Relaxed structures from a DFT study of the etch step *TiF2 + HCl(g) → *TiF2-Cl + H (on 1 O) (HCl splitting its H-Cl bond) on fluorinated rutile TiO2(110), with 5.2 terminal F and 5.2 bridging F per nm²

They can include metastable forms and reference structures, such as a clean host or a free molecule. Learned potentials proposed many of the starting structures, and made any amorphous part.

A slab (F12H12O72Ti36), relaxed in r2SCAN+rVV10 with the first 54 atoms held:
132
Lattice="10.9719 0 0 3.3121 10.4601 0 0 0 27.5" pbc="T T F"
H 0.694 0.504 6
H 3.074 2.247 6
H 5.455 3.991 6
H 7.835 5.734 6
H 10.216 7.477 6
H 12.597 9.221 6
H 6.2 1.511 6.433
O 2.484 1.582 6.391
O 4.865 3.325 6.391
H 8.581 3.255 6.433
H 10.962 4.998 6.433
O 7.245 5.068 6.391
H 2.371 6.741 6.433
O 9.626 6.812 6.391
H 4.751 8.485 6.433
O 12.007 8.555 6.391
H 7.132 10.228 6.433
O 3.415 10.299 6.391
O 6.676 0.872 7.001
O 9.057 2.615 7.001
O 11.438 4.358 7.001
O 2.846 6.102 7.001
O 5.227 7.845 7.001
O 7.608 9.588 7.001
Ti 0 0 8.27
Ti 5.486 0 8.27
O 9.032 0.152 8.27
O 4.321 1.591 8.27
Ti 2.381 1.743 8.27
Ti 7.867 1.743 8.27
O 11.413 1.895 8.27
O 6.701 3.335 8.27
Ti 4.761 3.487 8.27
Ti 10.247 3.487 8.27
O 2.821 3.639 8.27
O 9.082 5.078 8.27
Ti 1.656 5.23 8.27
Ti 7.142 5.23 8.27
O 5.202 5.382 8.27
O 11.463 6.821 8.27
Ti 4.037 6.973 8.27
Ti 9.523 6.973 8.27
O 7.583 7.125 8.27
O 2.871 8.565 8.27
Ti 6.417 8.717 8.27
Ti 11.903 8.717 8.27
O 9.963 8.869 8.27
O 5.252 10.308 8.27
O 6.676 0.872 9.538
O 9.057 2.615 9.538
O 11.438 4.358 9.538
O 2.846 6.102 9.538
O 5.227 7.845 9.538
O 7.608 9.588 9.538
O 2.406 1.735 10.279
O 4.785 3.477 10.28
O 7.166 5.221 10.28
O 9.547 6.965 10.279
O 11.927 8.708 10.28
O 3.336 10.451 10.279
O 8.619 0.722 11.529
Ti 6.682 0.851 11.5
O 4.761 0.997 11.545
O 11 2.466 11.53
Ti 9.059 2.601 11.498
O 7.141 2.741 11.544
O 2.409 4.209 11.529
Ti 11.442 4.341 11.499
O 9.522 4.485 11.544
O 4.79 5.953 11.529
Ti 2.852 6.081 11.499
O 11.903 6.227 11.544
O 7.17 7.696 11.529
Ti 5.228 7.83 11.498
O 3.311 7.971 11.544
O 9.551 9.439 11.529
Ti 7.611 9.571 11.498
O 5.692 9.715 11.544
Ti 1.157 0.828 11.574
Ti 3.542 2.568 11.57
Ti 5.923 4.313 11.573
Ti 8.3 6.058 11.573
Ti 10.683 7.798 11.573
Ti 13.062 9.543 11.572
O 2.397 1.734 12.82
O 4.777 3.478 12.82
O 7.157 5.221 12.82
O 9.538 6.964 12.82
O 11.918 8.708 12.82
O 3.327 10.451 12.82
O 6.697 0.853 13.521
O 9.078 2.596 13.521
O 11.459 4.339 13.522
O 2.868 6.082 13.521
O 5.248 7.825 13.521
O 7.629 9.569 13.522
Ti 7.937 1.658 14.711
Ti 10.316 3.403 14.713
Ti 1.725 5.147 14.713
Ti 4.106 6.89 14.714
Ti 6.487 8.632 14.71
Ti 8.868 10.375 14.717
O 9.032 0.162 14.777
O 4.36 1.548 14.797
O 11.412 1.905 14.777
O 6.741 3.293 14.798
O 2.822 3.65 14.777
O 9.121 5.035 14.799
O 5.203 5.393 14.779
O 11.502 6.778 14.798
O 7.583 7.136 14.778
O 2.911 8.521 14.798
O 9.964 8.88 14.778
O 5.29 10.264 14.797
Ti 2.442 1.673 14.899
Ti 4.821 3.414 14.9
Ti 7.201 5.156 14.904
Ti 9.583 6.9 14.902
Ti 11.965 8.645 14.901
Ti 3.375 10.389 14.903
F 6.697 0.854 16.02
F 9.078 2.596 16.019
F 11.459 4.34 16.02
F 2.867 6.082 16.02
F 5.248 7.826 16.02
F 7.628 9.57 16.02
F 10.965 0.016 16.654
F 2.375 1.76 16.651
F 4.758 3.503 16.652
F 7.139 5.248 16.655
F 9.519 6.991 16.653
F 11.897 8.733 16.653

A slab (ClF12H13O72Ti36), relaxed in r2SCAN+rVV10 with the first 54 atoms held:
134
Lattice="10.9719 0 0 3.3121 10.4601 0 0 0 27.5" pbc="T T F"
H 0.694 0.504 6
H 3.074 2.247 6
H 5.455 3.991 6
H 7.835 5.734 6
H 10.216 7.477 6
H 12.597 9.221 6
H 6.2 1.511 6.433
O 2.484 1.582 6.391
O 4.865 3.325 6.391
H 8.581 3.255 6.433
H 10.962 4.998 6.433
O 7.245 5.068 6.391
H 2.371 6.741 6.433
O 9.626 6.812 6.391
H 4.751 8.485 6.433
O 12.007 8.555 6.391
H 7.132 10.228 6.433
O 3.415 10.299 6.391
O 6.676 0.872 7.001
O 9.057 2.615 7.001
O 11.438 4.358 7.001
O 2.846 6.102 7.001
O 5.227 7.845 7.001
O 7.608 9.588 7.001
Ti 0 0 8.27
Ti 5.486 0 8.27
O 9.032 0.152 8.27
O 4.321 1.591 8.27
Ti 2.381 1.743 8.27
Ti 7.867 1.743 8.27
O 11.413 1.895 8.27
O 6.701 3.335 8.27
Ti 4.761 3.487 8.27
Ti 10.247 3.487 8.27
O 2.821 3.639 8.27
O 9.082 5.078 8.27
Ti 1.656 5.23 8.27
Ti 7.142 5.23 8.27
O 5.202 5.382 8.27
O 11.463 6.821 8.27
Ti 4.037 6.973 8.27
Ti 9.523 6.973 8.27
O 7.583 7.125 8.27
O 2.871 8.565 8.27
Ti 6.417 8.717 8.27
Ti 11.903 8.717 8.27
O 9.963 8.869 8.27
O 5.252 10.308 8.27
O 6.676 0.872 9.538
O 9.057 2.615 9.538
O 11.438 4.358 9.538
O 2.846 6.102 9.538
O 5.227 7.845 9.538
O 7.608 9.588 9.538
O 2.404 1.732 10.28
O 4.787 3.477 10.279
O 7.167 5.22 10.28
O 9.548 6.964 10.28
O 11.929 8.708 10.279
O 3.338 10.45 10.28
O 8.62 0.722 11.529
Ti 6.679 0.854 11.498
O 4.761 0.998 11.544
O 11.002 2.466 11.526
Ti 9.062 2.596 11.501
O 7.142 2.741 11.546
O 2.409 4.209 11.529
Ti 11.44 4.339 11.502
O 9.523 4.484 11.544
O 4.79 5.952 11.527
Ti 2.849 6.083 11.498
O 11.904 6.228 11.546
O 7.171 7.696 11.528
Ti 5.229 7.825 11.499
O 3.312 7.972 11.545
O 9.552 9.439 11.527
Ti 7.612 9.568 11.499
O 5.693 9.714 11.545
Ti 1.172 0.833 11.56
Ti 3.551 2.576 11.58
Ti 5.929 4.318 11.569
Ti 8.309 6.06 11.574
Ti 10.687 7.803 11.574
Ti 13.066 9.545 11.571
O 2.396 1.735 12.819
O 4.775 3.478 12.818
O 7.158 5.222 12.819
O 9.538 6.965 12.82
O 11.919 8.709 12.819
O 3.328 10.455 12.822
O 6.695 0.847 13.518
O 9.087 2.596 13.522
O 11.457 4.332 13.523
O 2.872 6.081 13.519
O 5.25 7.82 13.52
O 7.634 9.567 13.52
Ti 7.937 1.659 14.702
Ti 10.319 3.401 14.736
Ti 1.723 5.146 14.705
Ti 4.108 6.884 14.718
Ti 6.488 8.63 14.706
Ti 8.867 10.377 14.718
O 9.036 0.16 14.776
O 4.363 1.547 14.794
O 11.415 1.907 14.791
O 6.74 3.29 14.79
O 2.821 3.644 14.783
O 9.123 5.034 14.799
O 5.203 5.389 14.779
O 11.505 6.78 14.793
O 7.586 7.134 14.778
O 2.913 8.521 14.792
O 9.966 8.878 14.783
O 5.292 10.263 14.783
Ti 2.444 1.671 14.901
Ti 4.822 3.415 14.905
Ti 7.207 5.154 14.901
Ti 9.585 6.901 14.905
Ti 11.962 8.647 14.905
Ti 3.376 10.379 14.87
F 6.701 0.854 16.015
F 9.062 2.594 16.014
F 11.462 4.356 16.016
F 2.868 6.083 16.016
F 5.25 7.828 16.018
F 7.625 9.57 16.018
F 0.014 0.007 16.644
F 2.391 1.724 16.656
F 4.763 3.497 16.655
F 7.137 5.244 16.651
F 9.524 6.986 16.656
F 11.909 8.73 16.656
H 11.112 1.426 18.144
Cl 10.841 2.532 18.739

A slab (ClF12H13O72Ti36), relaxed in r2SCAN+rVV10 with the first 54 atoms held:
134
Lattice="10.9719 0 0 3.3121 10.4601 0 0 0 27.5" pbc="T T F"
H 0.694 0.504 6
H 3.074 2.247 6
H 5.455 3.991 6
H 7.835 5.734 6
H 10.216 7.477 6
H 12.597 9.221 6
H 6.2 1.511 6.433
O 2.484 1.582 6.391
O 4.865 3.325 6.391
H 8.581 3.255 6.433
H 10.962 4.998 6.433
O 7.245 5.068 6.391
H 2.371 6.741 6.433
O 9.626 6.812 6.391
H 4.751 8.485 6.433
O 12.007 8.555 6.391
H 7.132 10.228 6.433
O 3.415 10.299 6.391
O 6.676 0.872 7.001
O 9.057 2.615 7.001
O 11.438 4.358 7.001
O 2.846 6.102 7.001
O 5.227 7.845 7.001
O 7.608 9.588 7.001
Ti 0 0 8.27
Ti 5.486 0 8.27
O 9.032 0.152 8.27
O 4.321 1.591 8.27
Ti 2.381 1.743 8.27
Ti 7.867 1.743 8.27
O 11.413 1.895 8.27
O 6.701 3.335 8.27
Ti 4.761 3.487 8.27
Ti 10.247 3.487 8.27
O 2.821 3.639 8.27
O 9.082 5.078 8.27
Ti 1.656 5.23 8.27
Ti 7.142 5.23 8.27
O 5.202 5.382 8.27
O 11.463 6.821 8.27
Ti 4.037 6.973 8.27
Ti 9.523 6.973 8.27
O 7.583 7.125 8.27
O 2.871 8.565 8.27
Ti 6.417 8.717 8.27
Ti 11.903 8.717 8.27
O 9.963 8.869 8.27
O 5.252 10.308 8.27
O 6.676 0.872 9.538
O 9.057 2.615 9.538
O 11.438 4.358 9.538
O 2.846 6.102 9.538
O 5.227 7.845 9.538
O 7.608 9.588 9.538
O 2.405 1.736 10.28
O 4.786 3.479 10.28
O 7.167 5.222 10.28
O 9.548 6.966 10.28
O 11.926 8.707 10.281
O 3.337 10.452 10.279
O 8.619 0.724 11.532
Ti 6.681 0.855 11.499
O 4.76 0.999 11.541
O 11 2.467 11.53
Ti 9.062 2.598 11.502
O 7.141 2.742 11.543
O 2.408 4.21 11.532
Ti 11.44 4.341 11.502
O 9.521 4.486 11.54
O 4.79 5.953 11.531
Ti 2.852 6.084 11.499
O 11.902 6.229 11.543
O 7.17 7.696 11.532
Ti 5.231 7.829 11.499
O 3.311 7.972 11.541
O 9.55 9.439 11.531
Ti 7.614 9.572 11.5
O 5.691 9.715 11.542
Ti 1.163 0.829 11.57
Ti 3.541 2.572 11.574
Ti 5.921 4.314 11.573
Ti 8.301 6.058 11.571
Ti 10.69 7.805 11.564
Ti 13.068 9.547 11.579
O 2.395 1.737 12.82
O 4.777 3.48 12.82
O 7.158 5.225 12.821
O 9.538 6.965 12.822
O 11.918 8.711 12.82
O 3.326 10.454 12.82
O 6.688 0.861 13.519
O 9.074 2.609 13.522
O 11.445 4.346 13.522
O 2.864 6.095 13.519
O 5.238 7.835 13.521
O 7.621 9.581 13.52
Ti 5.448 0.065 14.716
Ti 7.834 1.8 14.707
Ti 10.211 3.545 14.733
Ti 12.591 5.289 14.705
Ti 4.002 7.03 14.716
Ti 6.381 8.778 14.708
O 9.026 0.169 14.799
O 4.355 1.558 14.774
O 11.407 1.914 14.805
O 6.737 3.303 14.777
O 2.818 3.658 14.797
O 9.116 5.042 14.785
O 5.197 5.401 14.801
O 11.496 6.788 14.772
O 7.579 7.145 14.79
O 2.905 8.53 14.777
O 9.958 8.887 14.798
O 5.285 10.274 14.773
Ti 10.945 0.047 14.905
Ti 2.351 1.795 14.903
Ti 4.736 3.537 14.905
Ti 7.118 5.275 14.9
Ti 9.492 7.03 14.875
Ti 11.879 8.761 14.904
F 6.687 0.866 16.016
F 9.064 2.594 16.016
F 11.465 4.355 16.014
F 2.855 6.097 16.016
F 5.242 7.84 16.018
F 7.618 9.582 16.018
F 9.55 6.935 16.647
F 2.426 1.698 16.652
F 4.802 3.442 16.654
F 7.176 5.214 16.655
F 11.94 8.672 16.655
F 3.351 10.416 16.655
H 9.422 5.492 18.159
Cl 9.721 4.384 18.737

A slab (ClF12H13O72Ti36), relaxed in r2SCAN+rVV10 with the first 54 atoms held:
134
Lattice="10.9719 0 0 3.3121 10.4601 0 0 0 27.5" pbc="T T F"
H 0.694 0.504 6
H 3.074 2.247 6
H 5.455 3.991 6
H 7.835 5.734 6
H 10.216 7.477 6
H 12.597 9.221 6
H 6.2 1.511 6.433
O 2.484 1.582 6.391
O 4.865 3.325 6.391
H 8.581 3.255 6.433
H 10.962 4.998 6.433
O 7.245 5.068 6.391
H 2.371 6.741 6.433
O 9.626 6.812 6.391
H 4.751 8.485 6.433
O 12.007 8.555 6.391
H 7.132 10.228 6.433
O 3.415 10.299 6.391
O 6.676 0.872 7.001
O 9.057 2.615 7.001
O 11.438 4.358 7.001
O 2.846 6.102 7.001
O 5.227 7.845 7.001
O 7.608 9.588 7.001
Ti 0 0 8.27
Ti 5.486 0 8.27
O 9.032 0.152 8.27
O 4.321 1.591 8.27
Ti 2.381 1.743 8.27
Ti 7.867 1.743 8.27
O 11.413 1.895 8.27
O 6.701 3.335 8.27
Ti 4.761 3.487 8.27
Ti 10.247 3.487 8.27
O 2.821 3.639 8.27
O 9.082 5.078 8.27
Ti 1.656 5.23 8.27
Ti 7.142 5.23 8.27
O 5.202 5.382 8.27
O 11.463 6.821 8.27
Ti 4.037 6.973 8.27
Ti 9.523 6.973 8.27
O 7.583 7.125 8.27
O 2.871 8.565 8.27
Ti 6.417 8.717 8.27
Ti 11.903 8.717 8.27
O 9.963 8.869 8.27
O 5.252 10.308 8.27
O 6.676 0.872 9.538
O 9.057 2.615 9.538
O 11.438 4.358 9.538
O 2.846 6.102 9.538
O 5.227 7.845 9.538
O 7.608 9.588 9.538
O 2.394 1.736 10.29
O 4.786 3.486 10.288
O 7.156 5.223 10.296
O 9.541 6.97 10.296
O 11.915 8.706 10.287
O 3.332 10.458 10.291
O 8.604 0.71 11.522
Ti 1.213 0.868 11.519
Ti 6.691 0.858 11.47
O 4.744 1.001 11.533
O 10.998 2.473 11.538
O 7.116 2.737 11.523
O 2.429 4.224 11.522
Ti 5.963 4.32 11.521
O 9.521 4.49 11.517
O 4.808 5.961 11.535
Ti 2.867 6.094 11.47
O 11.918 6.254 11.523
O 7.175 7.694 11.545
Ti 5.234 7.837 11.504
Ti 10.771 7.843 11.523
O 3.319 7.992 11.534
O 9.542 9.427 11.535
Ti 7.624 9.589 11.504
O 5.688 9.726 11.548
Ti 3.574 2.619 11.629
Ti 9.083 2.624 11.579
Ti 11.436 4.347 11.579
Ti 8.352 6.103 11.576
Ti 13.115 9.607 11.627
O 10.97 0.031 12.841
O 2.366 1.764 12.84
O 4.769 3.483 12.821
O 11.918 8.718 12.821
O 7.218 5.196 12.858
O 9.546 6.901 12.859
O 6.63 0.839 13.494
O 8.993 2.595 13.487
O 11.487 4.421 13.489
O 2.903 6.145 13.495
O 5.24 7.842 13.523
O 7.619 9.584 13.523
Ti 7.892 1.766 14.563
Ti 12.61 5.222 14.563
Ti 5.472 0.049 14.744
Ti 4.006 7.011 14.743
O 7.6 7.116 14.727
Ti 6.513 8.599 14.681
O 9.026 0.178 14.77
O 4.33 1.564 14.794
O 6.678 3.307 14.779
O 2.811 3.662 14.77
Ti 7.041 5.162 14.824
O 5.197 5.4 14.783
O 11.508 6.845 14.779
Ti 9.632 7.062 14.827
O 2.908 8.557 14.793
O 9.96 8.89 14.784
O 5.25 10.324 14.772
Ti 2.414 1.704 14.901
Ti 4.705 3.507 14.924
Ti 11.918 8.785 14.922
Ti 3.354 10.43 14.901
O 11.345 2.001 15.031
O 9.24 4.874 15.322
Ti 10.425 3.258 15.941
F 6.634 0.828 16.001
F 2.915 6.138 16.001
F 5.263 7.855 16.014
F 7.6 9.567 16.014
F 8.742 2.411 16.191
F 11.739 4.607 16.192
H 9.011 5.184 16.228
F 7.129 5.307 16.617
F 9.467 7.018 16.619
F 2.457 1.749 16.665
F 4.754 3.492 16.676
F 11.913 8.736 16.674
F 3.296 10.397 16.664
Cl 10.723 2.85 18.05

A slab (ClF12H13O72Ti36), relaxed in r2SCAN+rVV10 with the first 54 atoms held:
134
Lattice="10.9719 0 0 3.3121 10.4601 0 0 0 27.5" pbc="T T F"
H 0.694 0.504 6
H 3.074 2.247 6
H 5.455 3.991 6
H 7.835 5.734 6
H 10.216 7.477 6
H 12.597 9.221 6
H 6.2 1.511 6.433
O 2.484 1.582 6.391
O 4.865 3.325 6.391
H 8.581 3.255 6.433
H 10.962 4.998 6.433
O 7.245 5.068 6.391
H 2.371 6.741 6.433
O 9.626 6.812 6.391
H 4.751 8.485 6.433
O 12.007 8.555 6.391
H 7.132 10.228 6.433
O 3.415 10.299 6.391
O 6.676 0.872 7.001
O 9.057 2.615 7.001
O 11.438 4.358 7.001
O 2.846 6.102 7.001
O 5.227 7.845 7.001
O 7.608 9.588 7.001
Ti 0 0 8.27
Ti 5.486 0 8.27
O 9.032 0.152 8.27
O 4.321 1.591 8.27
Ti 2.381 1.743 8.27
Ti 7.867 1.743 8.27
O 11.413 1.895 8.27
O 6.701 3.335 8.27
Ti 4.761 3.487 8.27
Ti 10.247 3.487 8.27
O 2.821 3.639 8.27
O 9.082 5.078 8.27
Ti 1.656 5.23 8.27
Ti 7.142 5.23 8.27
O 5.202 5.382 8.27
O 11.463 6.821 8.27
Ti 4.037 6.973 8.27
Ti 9.523 6.973 8.27
O 7.583 7.125 8.27
O 2.871 8.565 8.27
Ti 6.417 8.717 8.27
Ti 11.903 8.717 8.27
O 9.963 8.869 8.27
O 5.252 10.308 8.27
O 6.676 0.872 9.538
O 9.057 2.615 9.538
O 11.438 4.358 9.538
O 2.846 6.102 9.538
O 5.227 7.845 9.538
O 7.608 9.588 9.538
O 2.407 1.729 10.295
O 4.78 3.468 10.287
O 7.171 5.217 10.291
O 9.544 6.956 10.29
O 11.934 8.707 10.289
O 3.334 10.443 10.295
O 8.607 0.701 11.51
Ti 6.69 0.86 11.47
O 4.745 0.996 11.547
O 11.004 2.465 11.503
Ti 3.613 2.645 11.524
O 7.125 2.732 11.535
O 2.438 4.218 11.51
O 4.811 5.955 11.52
Ti 2.866 6.095 11.471
Ti 8.36 6.101 11.521
O 11.921 6.244 11.536
O 7.178 7.69 11.535
Ti 5.241 7.828 11.504
O 3.323 7.988 11.548
O 9.548 9.424 11.52
Ti 7.631 9.581 11.504
Ti 13.088 9.583 11.523
Ti 1.221 0.866 11.573
Ti 9.092 2.611 11.576
Ti 6.002 4.346 11.625
Ti 11.444 4.334 11.579
O 9.527 4.483 11.551
Ti 10.744 7.82 11.625
O 5.691 9.723 11.557
O 4.784 3.479 12.821
O 7.188 5.197 12.841
O 9.554 6.932 12.84
O 11.919 8.703 12.822
O 10.977 0.06 12.856
O 2.334 1.766 12.859
O 6.658 0.801 13.494
O 9.046 2.524 13.486
O 11.54 4.349 13.487
O 2.932 6.107 13.494
O 5.255 7.822 13.522
O 7.635 9.564 13.522
Ti 7.921 1.729 14.562
Ti 1.666 5.184 14.561
Ti 4.087 6.901 14.745
Ti 6.359 8.81 14.678
O 5.271 10.296 14.722
Ti 8.863 10.402 14.745
O 9.022 0.106 14.783
O 4.361 1.55 14.777
Ti 2.516 1.79 14.826
O 6.748 3.291 14.764
O 2.88 3.645 14.784
O 5.227 5.387 14.799
O 11.503 6.773 14.763
O 7.62 7.088 14.777
O 2.912 8.522 14.776
O 9.964 8.855 14.8
Ti 14.214 10.35 14.823
Ti 4.854 3.445 14.92
Ti 7.147 5.249 14.902
Ti 9.521 6.984 14.9
Ti 11.927 8.629 14.922
O 9.185 4.949 15.029
O 11.292 2.075 15.324
Ti 10.105 3.695 15.943
F 6.642 0.816 16.001
F 2.921 6.128 16
F 5.269 7.849 16.013
F 7.605 9.559 16.013
H 11.516 1.761 16.229
F 8.791 2.346 16.191
F 11.787 4.542 16.191
F 2.434 1.641 16.618
F 3.407 10.39 16.615
F 4.81 3.452 16.673
F 7.103 5.197 16.666
F 9.579 7.009 16.664
F 11.938 8.667 16.675
Cl 9.805 4.103 18.051
